Relaxed surfaces of KLa3Hf4Te2Sb2O24 (P-3)

Miller indices refer to the conventional cell with roughly a = 5.4 Å, c = 21.3 Å. A slab's termination, or an adsorbate's site, needn't be the most stable one. Unless it was free, the lattice is the bulk crystal's, which may come from another functional.

A (01-13) slab (12 Hf, 3 K, 9 La, 72 O, 6 Sb and 6 Te atoms), relaxed in r2SCAN with the first 48 atoms held:
108
Lattice="5.395 0 0 -2.6975 25.4275 0 0 0 29.155" pbc="T T F"
O 0.923 9.499 12.108
Sb 2.698 20.439 12.056
O 0.934 2.604 12.312
O 1.6 0.156 12.56
Hf 2.698 8.348 12.578
O -1.048 19.442 12.553
O -1.98 22.186 12.691
K 0 5.151 12.823
O -0.718 13.544 12.956
Hf 2.698 1.954 13.069
O 3.795 10.146 13.087
O -1.65 16.288 13.094
O 4.461 7.698 13.334
O 4.472 0.803 13.539
Sb 0 15.29 13.591
La 2.698 12.28 13.713
Te 0 9.286 13.824
O 3.343 3.671 13.928
O 1.989 20.341 13.914
O 0.942 16.964 14.117
O 0.934 23.185 14.202
O 1.579 8.314 14.267
O 1.652 14.435 14.305
O 0.677 11.027 14.42
Hf 2.698 22.161 14.651
La 0 19.153 14.772
Hf 2.698 16.144 14.893
O 2.02 1.851 15.125
O -1.652 23.87 15.239
O 1.118 4.563 15.278
O -0.934 15.12 15.342
O -0.942 21.342 15.428
O -0.645 9.206 15.617
O 3.406 17.964 15.631
Te 2.698 3.591 15.72
La 0 0.598 15.832
O 3.62 12.075 16.006
Sb 0 23.015 15.954
O 3.632 5.179 16.211
O 4.298 2.732 16.458
Hf 0 10.923 16.476
O 1.65 22.018 16.451
O 0.718 24.762 16.589
K 2.698 7.727 16.721
O 1.98 16.119 16.854
Hf 0 4.53 16.967
O 1.098 12.721 16.985
O 1.048 18.863 16.992
O -0.346 4.458 7.72
O 4.176 7.488 8.403
Hf 0.206 5.924 8.685
K 3.163 2.887 8.911
O 1.937 11.084 9.031
O 2.144 5.407 9.116
O 1.429 7.835 9.111
O 1.196 13.836 9.31
La 0.139 9.67 9.741
Te 2.993 6.952 9.824
Sb 2.635 12.632 9.839
O 0.728 1.099 10.026
O -0.769 17.791 10.106
O 3.645 14.359 10.163
O -0.999 11.891 10.297
O 4.506 5.886 10.39
O -1.666 20.672 10.392
O 3.515 8.662 10.666
Hf -0.111 19.502 10.795
Hf 0.022 13.656 10.909
La 2.885 16.651 10.861
O 3.814 2.062 11.408
O 1.032 21.258 11.359
O 1.847 24.735 11.359
O 1.786 18.755 11.459
O 2.186 6.699 11.58
O 1.737 12.532 11.576
Te -0.001 0.987 11.708
O 0.697 15.428 11.755
La 0.067 23.525 11.919
O 1.722 10.324 17.433
O 1.747 3.399 17.453
La -0.068 14.898 17.487
Sb 2.743 17.794 17.557
Te 2.764 11.948 17.688
O -0.674 22.858 17.827
O 0.536 6.191 18.066
O 1.178 0.5 18.162
O -1.124 10.876 18.189
O -0.991 16.959 18.223
O -1.751 19.46 18.18
O 3.412 13.569 18.376
La 2.558 21.577 18.558
Hf 0.083 24.564 18.618
Hf 0.169 18.797 18.751
O 4.608 4.207 19.039
O 1.681 17.551 19.183
O 3.857 0.901 19.273
O 3.593 6.925 19.333
O 1.87 23.882 19.381
La 2.461 2.743 19.543
O 0.835 20.47 19.462
Sb 0.188 0.112 19.806
Te -0.189 5.867 19.792
O -1.043 24.386 20.292
O 1.523 4.948 20.407
O 0.714 7.369 20.622
O 0.78 1.663 20.725
Hf 2.538 6.556 20.891
O 4.201 5.55 21.449

A (2-1-11) slab (16 Hf, 4 K, 12 La, 96 O, 8 Sb and 8 Te atoms), relaxed in r2SCAN with the first 59 atoms held:
144
Lattice="9.3445 0 0 4.6722 21.3861 0 0 0 28.0972" pbc="T T F"
O 6.365 11.088 11.856
O 2.919 11.074 11.961
La 4.672 4.393 12.061
O 11.175 18.419 12.067
O 9.406 11.045 12.193
O 7.62 18.395 12.249
Hf 1.557 6.946 12.386
Sb 7.787 6.952 12.386
O 12.318 16.174 12.452
O 9.445 2.884 12.552
O 6.472 16.152 12.626
La 4.672 9.502 12.711
O 2.872 2.853 12.795
O 9.243 16.121 12.869
O 6.371 2.831 12.969
Hf 7.787 12.058 13.036
Sb 10.902 12.053 13.035
O 1.724 0.609 13.172
O 9.283 7.96 13.228
O 7.514 0.586 13.355
La 4.672 14.611 13.36
O 6.426 7.93 13.46
O 4.778 0.549 13.641
O 2.98 7.917 13.565
Te 7.787 17.15 13.683
Hf 10.902 17.245 13.695
O 7.662 5.645 13.885
O 9.409 13.061 13.886
O 1.747 5.631 13.996
K 4.672 20.025 14.049
O 2.925 13.033 14.101
O 4.608 5.603 14.211
O 6.355 13.019 14.212
Hf 3.115 1.419 14.402
Te 6.23 1.514 14.414
O 11.037 10.747 14.532
O 9.238 18.115 14.456
O 7.591 10.734 14.637
La 9.344 4.053 14.737
O 6.503 18.078 14.743
O 4.734 10.705 14.869
O 12.293 18.055 14.925
Sb 3.115 6.611 15.062
Hf 6.23 6.606 15.062
O 7.645 15.833 15.128
O 4.773 2.543 15.228
O 11.144 15.811 15.302
La 9.344 9.162 15.387
O 7.544 2.513 15.471
O 4.571 15.78 15.545
O 1.699 2.491 15.645
Hf 3.115 11.718 15.712
Sb 6.23 11.713 15.711
O 6.396 0.269 15.848
O 4.611 7.619 15.904
O 2.842 0.245 16.03
La 9.344 14.271 16.036
O 1.754 7.59 16.136
O 7.652 7.576 16.241
O 1.624 3.294 7.962
O 4.525 1.511 8.186
O 7.702 6.167 8.644
O 1.72 6.67 8.744
O 4.618 6.434 8.815
Te 6.128 2.374 8.965
Hf 2.996 2.515 9.041
K 5.038 20.549 9.133
La 9.556 4.911 9.211
O 11.004 11.331 9.31
O 4.743 11.574 9.379
O 7.674 11.57 9.372
O 6.794 18.891 9.581
Hf 6.344 7.015 9.668
O 4.741 3.46 9.816
Sb 3.171 7.275 9.795
O 7.703 16.239 9.931
O 11.141 16.676 9.906
La 9.336 10.028 10.06
O 7.509 3.323 10.244
O 6.4 0.995 10.262
Hf 3.057 12.18 10.31
O 4.604 16.407 10.327
Sb 6.237 12.32 10.366
O 2.701 1.045 10.478
O 1.746 3.384 10.532
O 4.635 8.388 10.491
O 7.625 8.22 10.845
La 9.336 15.045 10.801
Hf 6.411 17.42 10.774
O 9.417 0.968 10.924
O 1.852 8.352 10.886
Te 12.456 17.365 10.988
O 4.337 18.79 11.099
O 4.779 13.408 11.157
K 9.096 20.315 11.18
O 3.04 5.979 11.272
O 6.355 5.956 11.375
O 7.586 13.398 11.441
O 11.075 13.348 11.502
Hf 7.74 1.858 11.637
O 9.286 5.95 11.552
Te 1.536 1.904 11.737
Hf 6.242 16.837 16.432
Te 12.477 16.779 16.362
O 2.944 5.292 16.602
O 4.73 12.694 16.568
O 6.409 5.23 16.662
O 7.659 12.698 16.737
K 9.39 19.561 16.703
O 0.205 0.024 16.752
O 9.215 5.249 16.944
O 10.997 12.676 16.859
Hf 7.788 1.193 17.108
Te 1.584 1.308 17.095
La 4.619 3.715 17.223
O 2.816 10.278 17.197
O 4.58 17.715 17.168
O 6.388 10.426 17.255
O 9.384 10.247 17.605
O 12.29 15.31 17.598
O 11.237 17.602 17.569
Sb 7.771 6.356 17.738
O 9.453 2.278 17.799
Hf 1.602 6.503 17.796
O 7.655 17.655 17.776
O 6.5 15.356 17.877
La 4.66 8.697 18.022
O 2.922 2.036 18.136
O 6.447 2.387 18.179
Sb 10.845 11.358 18.309
O 9.285 15.212 18.296
Hf 7.669 11.638 18.436
O 6.321 7.079 18.714
O 9.269 7.098 18.724
O 6.633 1.081 18.763
O 3.018 7.317 18.775
La 4.429 13.722 18.89
Hf 11.002 16.183 19.057
Te 7.871 16.31 19.098
O 9.399 12.191 19.295
O 2.971 11.895 19.369
O 6.3 12.473 19.454
O 9.465 17.185 19.904
O 12.307 15.254 20.127
